Relaxed surfaces of Ga8SbAs7 (F-43m)

Miller indices refer to the conventional cell with roughly a = 11.6 Å. A slab's termination, or an adsorbate's site, needn't be the most stable one. Unless it was free, the lattice is the bulk crystal's, which may come from another functional.

A (110) slab (14 As, 16 Ga and 2 Sb atoms), relaxed in RPBE with the first 16 atoms held:
32
Lattice="8.3005 0 0 0 11.7386 0 0 0 20.5786" pbc="T T F"
Sb 0 0 9.288
As 4.15 0.003 9.288
Ga 2.148 1.519 9.288
Ga 6.152 1.519 9.288
As 0 5.869 9.288
As 4.15 5.867 9.288
Ga 2.07 7.333 9.288
Ga 6.231 7.333 9.288
Ga 4.15 4.35 11.29
As 2.077 2.935 11.362
As 6.224 2.935 11.362
Ga 0 4.406 11.358
As 2.073 8.804 11.365
As 6.227 8.804 11.365
Ga 0 10.219 11.437
Ga 4.15 10.275 11.369
As 2.116 8.515 7.038
As 6.185 8.515 7.038
As 2.09 2.754 7.061
As 6.21 2.754 7.061
Ga 0 9.686 7.611
Ga 0 3.95 7.718
Ga 4.15 3.987 7.681
Ga 4.15 9.804 7.708
Ga 2.074 1.001 12.923
Ga 6.227 1.001 12.923
Ga 2.033 6.913 12.962
Ga 6.267 6.913 12.962
As 0 5.662 13.565
As 0 11.541 13.62
As 4.15 11.53 13.576
Sb 4.15 5.566 13.794

A (110) slab (14 As, 16 Ga and 2 Sb atoms), relaxed in RPBE with the first 16 atoms held:
32
Lattice="8.3005 0 0 0 11.7386 0 0 0 20.5786" pbc="T T F"
Sb 4.15 5.566 5.534
As 0 11.541 5.709
As 0 5.662 5.764
As 4.15 11.53 5.752
Ga 2.074 1.001 6.405
Ga 6.227 1.001 6.405
Ga 2.033 6.913 6.366
Ga 6.267 6.913 6.366
Ga 0 10.219 7.892
As 2.077 2.935 7.967
As 6.224 2.935 7.967
Ga 0 4.406 7.971
Ga 4.15 4.35 8.038
As 2.073 8.804 7.963
As 6.227 8.804 7.963
Ga 4.15 10.275 7.96
As 0 5.89 10.023
As 4.15 5.91 10.013
As 4.15 0.017 10.055
Ga 2.152 1.567 10.132
Ga 6.148 1.567 10.132
Ga 2.068 7.363 10.086
Ga 6.232 7.363 10.086
Sb 0 11.73 10.119
Ga 0 4.007 11.629
Ga 4.15 9.825 11.639
Ga 4.15 4.066 11.658
Ga 0 9.675 11.772
As 2.097 2.837 12.32
As 6.204 2.837 12.32
As 2.126 8.521 12.334
As 6.175 8.521 12.334

A (110) slab with N added as an adsorbate (14 As, 16 Ga, 1 N and 2 Sb atoms, net moment 1 μB), relaxed in RPBE with the first 16 atoms held:
33
Lattice="8.3005 0 0 0 11.7386 0 0 0 20.5786" pbc="T T F"
Sb 4.15 5.566 5.534
As 0 11.541 5.709
As 0 5.662 5.764
As 4.15 11.53 5.752
Ga 2.074 1.001 6.405
Ga 6.227 1.001 6.405
Ga 2.033 6.913 6.366
Ga 6.267 6.913 6.366
Ga 0 10.219 7.892
As 2.077 2.935 7.967
As 6.224 2.935 7.967
Ga 0 4.406 7.971
Ga 4.15 4.35 8.038
As 2.073 8.804 7.963
As 6.227 8.804 7.963
Ga 4.15 10.275 7.96
As 4.111 5.932 10.047
As 8.261 5.866 10.015
As 4.212 0.003 10.059
Ga 2.202 1.552 10.143
Ga 6.192 1.562 10.124
Ga 1.998 7.365 10.069
Ga 6.205 7.36 10.089
Sb 0.044 11.707 10.117
Ga 8.296 3.991 11.627
N 1.558 8.483 11.582
Ga 4.147 4.059 11.659
Ga 8.248 9.576 11.676
Ga 4.404 10.068 11.936
As 2.097 2.828 12.326
As 6.202 2.823 12.319
As 6.216 8.445 12.382
As 2.274 9.351 13.062

A (110) slab with N added as an adsorbate (14 As, 16 Ga, 1 N and 2 Sb atoms, net moment 1 μB), relaxed in RPBE with the first 16 atoms held:
33
Lattice="8.3005 0 0 0 11.7386 0 0 0 20.5786" pbc="T T F"
As 2.09 2.754 5.811
As 6.21 2.754 5.811
As 2.116 8.515 5.788
As 6.185 8.515 5.788
Ga 4.15 3.987 6.431
Ga 0 9.686 6.361
Ga 0 3.95 6.468
Ga 4.15 9.804 6.458
Sb 0 0 8.038
As 4.15 0.003 8.038
Ga 2.148 1.519 8.038
Ga 6.152 1.519 8.038
As 0 5.869 8.038
As 4.15 5.867 8.038
Ga 2.07 7.333 8.038
Ga 6.231 7.333 8.038
As 2.108 2.947 10.097
As 6.26 2.934 10.121
As 2.043 8.787 10.113
Ga 0.02 4.425 10.153
Ga 4.186 4.419 10.212
As 6.175 8.836 10.152
Ga 4.08 10.32 10.157
Ga 8.272 10.235 10.298
N 3.615 11.578 11.548
Ga 2.015 0.95 11.572
Ga 2.015 6.936 11.746
Ga 6.252 6.951 11.748
Ga 6.475 1.263 11.994
As 8.282 5.685 12.344
As 0.079 11.513 12.492
Sb 4.139 5.64 12.672
As 4.291 0.667 13.071

A (110) slab with N added as an adsorbate (14 As, 16 Ga, 1 N and 2 Sb atoms, net moment 1 μB), relaxed in RPBE with the first 16 atoms held:
33
Lattice="8.3005 0 0 0 11.7386 0 0 0 20.5786" pbc="T T F"
As 2.09 2.754 5.811
As 6.21 2.754 5.811
As 2.116 8.515 5.788
As 6.185 8.515 5.788
Ga 4.15 3.987 6.431
Ga 0 9.686 6.361
Ga 0 3.95 6.468
Ga 4.15 9.804 6.458
Sb 0 0 8.038
As 4.15 0.003 8.038
Ga 2.148 1.519 8.038
Ga 6.152 1.519 8.038
As 0 5.869 8.038
As 4.15 5.867 8.038
Ga 2.07 7.333 8.038
Ga 6.231 7.333 8.038
As 2.06 2.993 10.132
As 6.196 2.961 10.101
Ga 8.261 4.458 10.149
As 2.121 8.786 10.135
As 6.242 8.781 10.103
Ga 4.137 4.443 10.197
Ga 4.177 10.291 10.172
Ga 0.025 10.218 10.301
N 7.829 5.714 11.55
Ga 2.063 1.045 11.67
Ga 6.229 1.04 11.669
Ga 6.255 6.894 11.71
Ga 2.288 7.216 12.072
As 4.147 11.578 12.343
As 8.298 11.595 12.426
Sb 4.233 5.546 12.699
As 0.111 6.555 13.11

A (110) slab with N added as an adsorbate (14 As, 16 Ga, 1 N and 2 Sb atoms, net moment 1 μB), relaxed in RPBE with the first 16 atoms held:
33
Lattice="8.3005 0 0 0 11.7386 0 0 0 20.5786" pbc="T T F"
As 2.09 2.754 5.811
As 6.21 2.754 5.811
As 2.116 8.515 5.788
As 6.185 8.515 5.788
Ga 4.15 3.987 6.431
Ga 0 9.686 6.361
Ga 0 3.95 6.468
Ga 4.15 9.804 6.458
Sb 0 0 8.038
As 4.15 0.003 8.038
Ga 2.148 1.519 8.038
Ga 6.152 1.519 8.038
As 0 5.869 8.038
As 4.15 5.867 8.038
Ga 2.07 7.333 8.038
Ga 6.231 7.333 8.038
As 2.125 3.007 10.144
As 6.224 2.957 10.104
As 2.05 8.751 10.148
As 6.193 8.786 10.111
Ga 0.011 4.411 10.152
Ga 4.198 4.501 10.194
Ga 4.109 10.275 10.189
Ga 8.289 10.213 10.288
Ga 6.244 6.76 11.521
N 4.617 5.741 11.605
Ga 6.233 1.035 11.667
Ga 2.073 1.051 11.675
Ga 1.785 7.156 12.067
As 4.15 11.575 12.349
As 8.199 5.597 12.382
As 0.003 11.593 12.414
Sb 3.961 6.439 13.443

A (110) slab (14 As, 16 Ga and 2 Sb atoms), relaxed in RPBE with the first 16 atoms held:
32
Lattice="8.3005 0 0 0 11.7386 0 0 0 20.5786" pbc="T T F"
As 2.09 2.754 5.811
As 6.21 2.754 5.811
As 2.116 8.515 5.788
As 6.185 8.515 5.788
Ga 4.15 3.987 6.431
Ga 0 9.686 6.361
Ga 0 3.95 6.468
Ga 4.15 9.804 6.458
Sb 0 0 8.038
As 4.15 0.003 8.038
Ga 2.148 1.519 8.038
Ga 6.152 1.519 8.038
As 0 5.869 8.038
As 4.15 5.867 8.038
Ga 2.07 7.333 8.038
Ga 6.231 7.333 8.038
As 2.083 2.974 10.101
As 6.21 2.972 10.102
As 2.081 8.805 10.115
As 6.214 8.806 10.115
Ga 4.147 4.449 10.205
Ga 8.295 4.432 10.156
Ga 4.148 10.302 10.18
Ga 8.298 10.235 10.293
Ga 2.064 1.054 11.671
Ga 6.226 1.054 11.673
Ga 6.267 6.949 11.742
Ga 2.026 6.951 11.744
As 8.298 5.692 12.346
As 4.145 11.587 12.35
As 8.295 11.605 12.421
Sb 4.147 5.654 12.673

A (110) slab with C added as an adsorbate (14 As, 1 C, 16 Ga and 2 Sb atoms), relaxed in RPBE with the first 16 atoms held:
33
Lattice="8.3005 0 0 0 11.7386 0 0 0 20.5786" pbc="T T F"
Sb 4.15 5.566 5.534
As 0 11.541 5.709
As 0 5.662 5.764
As 4.15 11.53 5.752
Ga 2.074 1.001 6.405
Ga 6.227 1.001 6.405
Ga 2.033 6.913 6.366
Ga 6.267 6.913 6.366
Ga 0 10.219 7.892
As 2.077 2.935 7.967
As 6.224 2.935 7.967
Ga 0 4.406 7.971
Ga 4.15 4.35 8.038
As 2.073 8.804 7.963
As 6.227 8.804 7.963
Ga 4.15 10.275 7.96
As 0.023 5.911 10.041
As 4.107 5.923 10.012
As 4.189 11.732 10.032
Ga 2.144 1.517 10.149
Ga 6.173 1.558 10.114
Ga 6.225 7.309 10.062
Ga 2.047 7.482 10.123
Sb 8.277 11.663 10.168
Ga 4.293 9.683 11.448
Ga 0.005 4.001 11.617
Ga 4.154 4.061 11.631
C 2.504 8.772 11.596
Ga 7.981 9.848 12.129
As 2.104 2.831 12.311
As 6.205 2.832 12.301
As 6.104 8.34 12.383
As 1.958 9.716 13.073

A (110) slab with C added as an adsorbate (14 As, 1 C, 16 Ga and 2 Sb atoms), relaxed in RPBE with the first 16 atoms held:
33
Lattice="8.3005 0 0 0 11.7386 0 0 0 20.5786" pbc="T T F"
As 2.09 2.754 5.811
As 6.21 2.754 5.811
As 2.116 8.515 5.788
As 6.185 8.515 5.788
Ga 4.15 3.987 6.431
Ga 0 9.686 6.361
Ga 0 3.95 6.468
Ga 4.15 9.804 6.458
Sb 0 0 8.038
As 4.15 0.003 8.038
Ga 2.148 1.519 8.038
Ga 6.152 1.519 8.038
As 0 5.869 8.038
As 4.15 5.867 8.038
Ga 2.07 7.333 8.038
Ga 6.231 7.333 8.038
As 2.049 2.932 10.097
As 6.253 2.931 10.131
Ga 8.299 4.432 10.143
As 2.115 8.812 10.114
As 6.187 8.817 10.133
Ga 4.154 4.396 10.223
Ga 4.157 10.408 10.213
Ga 8.296 10.175 10.258
Ga 1.911 0.872 11.499
C 3.723 0.016 11.646
Ga 2.031 6.944 11.724
Ga 6.269 6.938 11.736
Ga 6.527 1.24 11.98
As 0.004 5.687 12.336
As 0.027 11.412 12.477
Sb 4.145 5.646 12.67
As 4.294 1.097 13.022

A (110) slab with C added as an adsorbate (14 As, 1 C, 16 Ga and 2 Sb atoms), relaxed in RPBE with the first 16 atoms held:
33
Lattice="8.3005 0 0 0 11.7386 0 0 0 20.5786" pbc="T T F"
As 2.09 2.754 5.811
As 6.21 2.754 5.811
As 2.116 8.515 5.788
As 6.185 8.515 5.788
Ga 4.15 3.987 6.431
Ga 0 9.686 6.361
Ga 0 3.95 6.468
Ga 4.15 9.804 6.458
Sb 0 0 8.038
As 4.15 0.003 8.038
Ga 2.148 1.519 8.038
Ga 6.152 1.519 8.038
As 0 5.869 8.038
As 4.15 5.867 8.038
Ga 2.07 7.333 8.038
Ga 6.231 7.333 8.038
As 2.123 2.94 10.122
As 6.184 2.927 10.103
As 2.057 8.819 10.13
As 6.251 8.816 10.111
Ga 4.148 10.248 10.15
Ga 0.004 4.396 10.179
Ga 4.155 4.44 10.179
Ga 0.011 10.335 10.335
Ga 6.086 0.879 11.525
Ga 2.03 6.942 11.736
Ga 6.272 6.951 11.727
C 7.882 11.723 11.724
Ga 2.381 1.267 11.979
As 8.297 5.688 12.347
As 4.165 11.408 12.404
Sb 4.156 5.647 12.65
As 0.153 1.145 13.035

A (110) slab with C added as an adsorbate (14 As, 1 C, 16 Ga and 2 Sb atoms, net moment 1 μB), relaxed in RPBE with the first 16 atoms held:
33
Lattice="8.3005 0 0 0 11.7386 0 0 0 20.5786" pbc="T T F"
As 2.09 2.754 5.811
As 6.21 2.754 5.811
As 2.116 8.515 5.788
As 6.185 8.515 5.788
Ga 4.15 3.987 6.431
Ga 0 9.686 6.361
Ga 0 3.95 6.468
Ga 4.15 9.804 6.458
Sb 0 0 8.038
As 4.15 0.003 8.038
Ga 2.148 1.519 8.038
Ga 6.152 1.519 8.038
As 0 5.869 8.038
As 4.15 5.867 8.038
Ga 2.07 7.333 8.038
Ga 6.231 7.333 8.038
As 2.115 2.999 10.132
As 6.211 2.97 10.097
As 2.076 8.77 10.139
As 6.211 8.813 10.106
Ga 0.009 4.418 10.159
Ga 4.171 4.498 10.213
Ga 4.137 10.295 10.188
Ga 0.008 10.231 10.298
Ga 6.165 6.799 11.508
Ga 6.23 1.049 11.661
Ga 2.073 1.06 11.679
C 4.497 5.784 11.699
Ga 1.781 7.111 11.965
As 8.14 5.649 12.377
As 0.002 11.61 12.422
As 4.152 11.585 12.353
Sb 3.694 6.105 13.597

A (111) slab (28 As, 32 Ga and 4 Sb atoms), relaxed in r2SCAN with the first 16 atoms held:
64
Lattice="8.1006 0 0 0 14.0306 0 0 0 27.5082" pbc="T T F"
Ga 0 0 13.841
Ga 4.05 0.005 13.754
Ga 2.03 3.505 13.754
Ga 6.071 3.505 13.754
Ga 0 7.021 13.754
Ga 4.05 7.015 13.841
Ga 2.02 10.52 13.754
Ga 6.08 10.52 13.754
As 0 2.337 14.58
As 4.05 2.338 14.579
As 2.026 5.847 14.58
As 6.075 5.847 14.58
As 0 9.354 14.579
As 4.05 9.353 14.58
As 2.024 12.862 14.58
As 6.076 12.862 14.58
Ga 3.865 2.444 7.755
Ga 7.958 9.44 7.829
As 2.032 0.896 7.876
As 6.015 1.12 7.929
Ga 0.102 2.36 7.859
As 7.778 4.722 7.937
As 4.151 4.821 7.875
Ga 1.871 5.726 7.866
As 1.949 8.183 7.885
As 5.6 8.863 7.94
As 0.398 11.813 7.918
Ga 6.231 12.628 7.884
As 4.378 11.068 7.951
Ga 4.042 4.605 10.349
Ga 1.906 8.23 10.342
Ga 6.121 8.37 10.334
Ga 2.136 1.226 10.35
Ga 5.97 1.202 10.429
Ga 8.052 4.692 10.409
Ga 0.103 11.61 10.369
Ga 4.144 11.602 10.378
Sb 4.047 7.044 11.247
As 4.038 13.976 11.248
Sb 0.022 0.023 11.265
As 2.011 3.527 11.272
As 6.045 3.505 11.283
As 8.034 7.04 11.251
As 2.084 10.505 11.28
As 6.162 10.582 11.348
Ga 8.093 2.293 16.899
Ga 2.139 5.944 16.974
Ga 5.954 5.941 16.971
Ga 0.007 9.409 17.092
Ga 4.057 9.354 17.099
Ga 1.931 12.777 17.079
Ga 6.171 12.786 17.076
Ga 4.048 2.406 17.16
As 1.953 1.157 17.888
As 6.141 1.16 17.899
As 2.032 8.187 17.94
As 6.081 8.184 17.934
As 4.046 4.774 18.03
As 8.099 11.648 18.117
Sb 8.099 4.68 18.264
Sb 4.053 11.703 18.318
Ga 0.003 2.013 19.497
Ga 2.178 6.225 19.796
Ga 5.923 6.226 19.79
